Relaxed surfaces of Co3N (P6322)

Miller indices refer to the conventional cell with roughly a = 4.5 Å, c = 4.3 Å. A slab's termination, or an adsorbate's site, needn't be the most stable one. Unless it was free, the lattice is the bulk crystal's, which may come from another functional.

A (11-21) slab (60 Co and 20 N atoms), relaxed in r2SCAN:
80
Lattice="7.8602 0 0 0 9.7931 0 0 0 24.0736" pbc="T T F"
N 2.603 6.853 7.156
N 5.322 8.837 7.735
N 1.387 3.93 7.819
Co 1.041 0.239 7.942
Co 2.634 5.296 7.891
Co 4.089 0.348 7.969
Co 6.596 0.38 7.961
Co 0.084 5.191 8.009
Co 4.986 4.967 8.058
Co 3.935 7.554 8.109
Co 5.34 2.547 8.214
Co 2.658 2.682 8.237
Co 1.314 7.57 8.175
Co 7.853 2.627 8.268
Co 6.563 7.588 8.261
N 2.565 0.932 8.794
N 6.43 5.829 8.779
Co 1.317 4.154 9.842
Co 2.699 9.079 9.808
Co 3.86 4.094 9.89
Co 6.602 4.183 9.857
Co 5.201 9.023 9.855
Co 7.806 9.019 9.878
N 1.332 7.786 10.004
N 5.265 2.875 10.061
Co 1.358 1.641 10.162
Co 6.622 1.597 10.157
Co 2.681 6.507 10.154
Co 5.275 6.552 10.162
Co 3.892 1.587 10.261
Co 7.826 6.473 10.268
N 6.545 9.722 11.041
N 2.615 4.842 11.053
Co -0.001 3.151 11.823
Co 3.929 8.041 11.818
Co 2.655 3.123 11.897
Co 5.222 3.11 11.895
Co 1.288 8.008 11.874
Co 6.586 8.017 11.873
N 1.311 1.832 12.037
N 5.246 6.729 12.037
Co 2.655 0.542 12.177
Co 5.222 0.555 12.179
Co 6.586 5.441 12.201
Co 1.288 5.45 12.2
Co -0.001 0.514 12.251
Co 3.929 5.416 12.256
N 6.545 3.736 13.033
N 2.615 8.615 13.021
Co 3.892 2.078 13.813
Co 7.826 6.984 13.806
Co 1.358 2.024 13.912
Co 6.622 2.067 13.916
Co 5.275 6.906 13.912
Co 2.681 6.951 13.92
N 5.265 0.79 14.013
N 1.332 5.672 14.07
Co 5.201 4.435 14.219
Co 7.806 4.439 14.196
Co 1.317 9.304 14.231
Co 6.602 9.275 14.217
Co 3.86 9.363 14.184
Co 2.699 4.379 14.266
N 2.565 2.733 15.28
N 6.43 7.628 15.295
Co 2.658 0.983 15.837
Co 7.853 1.038 15.806
Co 6.563 5.87 15.812
Co 5.34 1.118 15.86
Co 1.314 5.888 15.899
Co 3.935 5.904 15.964
Co 4.986 8.49 16.016
Co 4.089 3.317 16.105
Co 6.596 3.284 16.113
Co 1.041 3.426 16.132
Co 0.084 8.267 16.065
Co 2.634 8.161 16.183
N 5.322 4.621 16.338
N 1.387 9.528 16.254
N 2.603 6.605 16.918

A (11-21) slab with H added as an adsorbate (60 Co, 1 H and 20 N atoms, net moment 0.6 μB), relaxed in r2SCAN with the first 41 atoms held:
81
Lattice="7.8602 0 0 0 9.7931 0 0 0 24.0736" pbc="T T F"
N 2.603 6.853 5.906
N 5.322 8.837 6.485
N 1.387 3.93 6.569
Co 2.634 5.296 6.641
Co 1.041 0.239 6.692
Co 4.089 0.348 6.719
Co 6.596 0.38 6.711
Co 4.986 4.967 6.808
Co 0.084 5.191 6.759
Co 1.314 7.57 6.925
Co 3.935 7.554 6.859
Co 5.34 2.547 6.964
Co 7.853 2.627 7.018
Co 2.658 2.682 6.987
Co 6.563 7.588 7.011
N 2.565 0.932 7.544
N 6.43 5.829 7.529
Co 3.86 4.094 8.64
Co 1.317 4.154 8.592
Co 6.602 4.183 8.607
Co 5.201 9.023 8.605
Co 7.806 9.019 8.628
Co 2.699 9.079 8.558
N 5.265 2.875 8.811
N 1.332 7.786 8.754
Co 1.358 1.641 8.912
Co 6.622 1.597 8.907
Co 2.681 6.507 8.904
Co 5.275 6.552 8.912
Co 3.892 1.587 9.011
Co 7.826 6.473 9.018
N 2.615 4.842 9.803
N 6.545 9.722 9.791
Co 2.655 3.123 10.647
Co 5.222 3.11 10.645
Co -0.001 3.151 10.573
Co 1.288 8.008 10.624
Co 3.929 8.041 10.568
Co 6.586 8.017 10.623
N 1.311 1.832 10.787
N 5.246 6.729 10.787
Co 2.655 0.544 10.925
Co 5.215 0.554 10.922
Co 1.287 5.45 10.949
Co 7.859 0.516 10.997
Co 3.931 5.413 11.005
Co 6.583 5.435 10.961
N 6.553 3.723 11.789
N 2.611 8.624 11.771
Co 3.881 2.078 12.558
Co 7.818 6.978 12.559
Co 1.335 2.029 12.652
Co 6.622 2.055 12.65
Co 5.273 6.898 12.668
Co 2.678 6.96 12.672
N 5.263 0.795 12.758
N 1.33 5.674 12.818
Co 3.865 9.359 12.931
Co 2.704 4.383 13.002
Co 5.226 4.413 12.992
Co 7.82 4.427 12.952
Co 1.284 9.327 12.977
Co 6.583 9.271 12.979
N 2.574 2.703 13.96
N 6.426 7.632 14.063
Co 2.657 0.961 14.587
Co 7.845 1.003 14.637
Co 5.318 1.12 14.604
Co 1.317 5.875 14.644
Co 6.568 5.87 14.558
Co 3.934 5.902 14.705
Co 4.06 3.315 14.848
Co 0.102 8.25 14.811
Co 4.988 8.502 14.781
Co 6.587 3.286 14.912
Co 1.08 3.373 14.917
Co 2.643 8.155 14.936
N 1.399 9.513 15.043
N 5.313 4.623 15.073
N 2.602 6.595 15.662
H 7.79 2.385 15.77

A (11-21) slab with H added as an adsorbate (60 Co, 1 H and 20 N atoms, net moment 0.4 μB), relaxed in r2SCAN with the first 41 atoms held:
81
Lattice="7.8602 0 0 0 9.7931 0 0 0 24.0736" pbc="T T F"
N 2.603 6.853 5.906
N 5.322 8.837 6.485
N 1.387 3.93 6.569
Co 2.634 5.296 6.641
Co 1.041 0.239 6.692
Co 4.089 0.348 6.719
Co 6.596 0.38 6.711
Co 4.986 4.967 6.808
Co 0.084 5.191 6.759
Co 1.314 7.57 6.925
Co 3.935 7.554 6.859
Co 5.34 2.547 6.964
Co 7.853 2.627 7.018
Co 2.658 2.682 6.987
Co 6.563 7.588 7.011
N 2.565 0.932 7.544
N 6.43 5.829 7.529
Co 3.86 4.094 8.64
Co 1.317 4.154 8.592
Co 6.602 4.183 8.607
Co 5.201 9.023 8.605
Co 7.806 9.019 8.628
Co 2.699 9.079 8.558
N 5.265 2.875 8.811
N 1.332 7.786 8.754
Co 1.358 1.641 8.912
Co 6.622 1.597 8.907
Co 2.681 6.507 8.904
Co 5.275 6.552 8.912
Co 3.892 1.587 9.011
Co 7.826 6.473 9.018
N 2.615 4.842 9.803
N 6.545 9.722 9.791
Co 2.655 3.123 10.647
Co 5.222 3.11 10.645
Co -0.001 3.151 10.573
Co 1.288 8.008 10.624
Co 3.929 8.041 10.568
Co 6.586 8.017 10.623
N 1.311 1.832 10.787
N 5.246 6.729 10.787
Co 2.656 0.543 10.928
Co 5.22 0.558 10.927
Co 1.279 5.447 10.94
Co 0.003 0.508 11.004
Co 3.929 5.415 11.007
Co 6.585 5.44 10.953
N 6.548 3.734 11.782
N 2.619 8.617 11.775
Co 3.893 2.082 12.564
Co 7.831 6.996 12.55
Co 1.359 2.023 12.663
Co 6.622 2.069 12.664
Co 2.686 6.947 12.651
Co 5.276 6.907 12.663
N 5.266 0.789 12.766
N 1.331 5.686 12.802
Co 3.863 9.366 12.934
Co 2.683 4.377 13.018
Co 5.2 4.435 12.952
Co 7.814 4.442 12.95
Co 1.325 9.298 12.989
Co 6.602 9.275 12.977
N 2.564 2.741 14.046
N 6.406 7.614 14.074
Co 2.648 0.983 14.591
Co 7.839 1.028 14.553
Co 5.33 1.129 14.606
Co 6.555 5.855 14.571
Co 1.335 5.907 14.657
Co 3.947 5.892 14.661
Co 4.102 3.329 14.847
Co 0.077 8.256 14.81
Co 4.968 8.502 14.779
Co 6.581 3.284 14.875
Co 1.008 3.409 14.876
Co 2.604 8.17 14.938
N 1.368 9.529 15.007
N 5.331 4.617 15.152
N 2.646 6.567 15.829
H 2.664 6.495 16.842

A (11-21) slab with H added as an adsorbate (60 Co, 1 H and 20 N atoms, net moment 0.3 μB), relaxed in r2SCAN with the first 41 atoms held:
81
Lattice="7.8602 0 0 0 9.7931 0 0 0 24.0736" pbc="T T F"
N 2.603 6.853 5.906
N 5.322 8.837 6.485
N 1.387 3.93 6.569
Co 2.634 5.296 6.641
Co 1.041 0.239 6.692
Co 4.089 0.348 6.719
Co 6.596 0.38 6.711
Co 4.986 4.967 6.808
Co 0.084 5.191 6.759
Co 1.314 7.57 6.925
Co 3.935 7.554 6.859
Co 5.34 2.547 6.964
Co 7.853 2.627 7.018
Co 2.658 2.682 6.987
Co 6.563 7.588 7.011
N 2.565 0.932 7.544
N 6.43 5.829 7.529
Co 3.86 4.094 8.64
Co 1.317 4.154 8.592
Co 6.602 4.183 8.607
Co 5.201 9.023 8.605
Co 7.806 9.019 8.628
Co 2.699 9.079 8.558
N 5.265 2.875 8.811
N 1.332 7.786 8.754
Co 1.358 1.641 8.912
Co 6.622 1.597 8.907
Co 2.681 6.507 8.904
Co 5.275 6.552 8.912
Co 3.892 1.587 9.011
Co 7.826 6.473 9.018
N 2.615 4.842 9.803
N 6.545 9.722 9.791
Co 2.655 3.123 10.647
Co 5.222 3.11 10.645
Co -0.001 3.151 10.573
Co 1.288 8.008 10.624
Co 3.929 8.041 10.568
Co 6.586 8.017 10.623
N 1.311 1.832 10.787
N 5.246 6.729 10.787
Co 2.658 0.546 10.939
Co 5.212 0.551 10.928
Co 1.289 5.455 10.943
Co 0.001 0.508 11
Co 3.933 5.408 11.008
Co 6.587 5.438 10.953
N 6.55 3.731 11.781
N 2.619 8.621 11.771
Co 3.9 2.073 12.57
Co 6.617 2.061 12.631
Co 7.813 6.981 12.557
Co 1.363 2.008 12.664
Co 5.28 6.869 12.664
Co 2.697 6.96 12.665
N 5.288 0.783 12.777
N 1.337 5.698 12.803
Co 7.825 4.44 12.931
Co 3.88 9.355 12.938
Co 2.682 4.373 12.995
Co 5.199 4.401 12.974
Co 1.303 9.3 12.985
Co 6.62 9.266 12.996
N 6.462 7.584 14.025
N 2.505 2.731 14.058
Co 0.025 1.04 14.579
Co 2.649 0.97 14.571
Co 5.335 1.064 14.627
Co 6.579 5.823 14.583
Co 1.321 5.906 14.624
Co 3.945 5.899 14.707
Co 1.005 3.515 14.84
Co 0.097 8.229 14.823
Co 4.998 8.429 14.751
Co 6.545 3.242 14.882
Co 4.032 3.32 14.859
Co 2.643 8.145 14.927
N 1.383 9.5 15.017
N 5.303 4.6 15.083
H 6.564 1.661 15.645
N 2.608 6.582 15.661
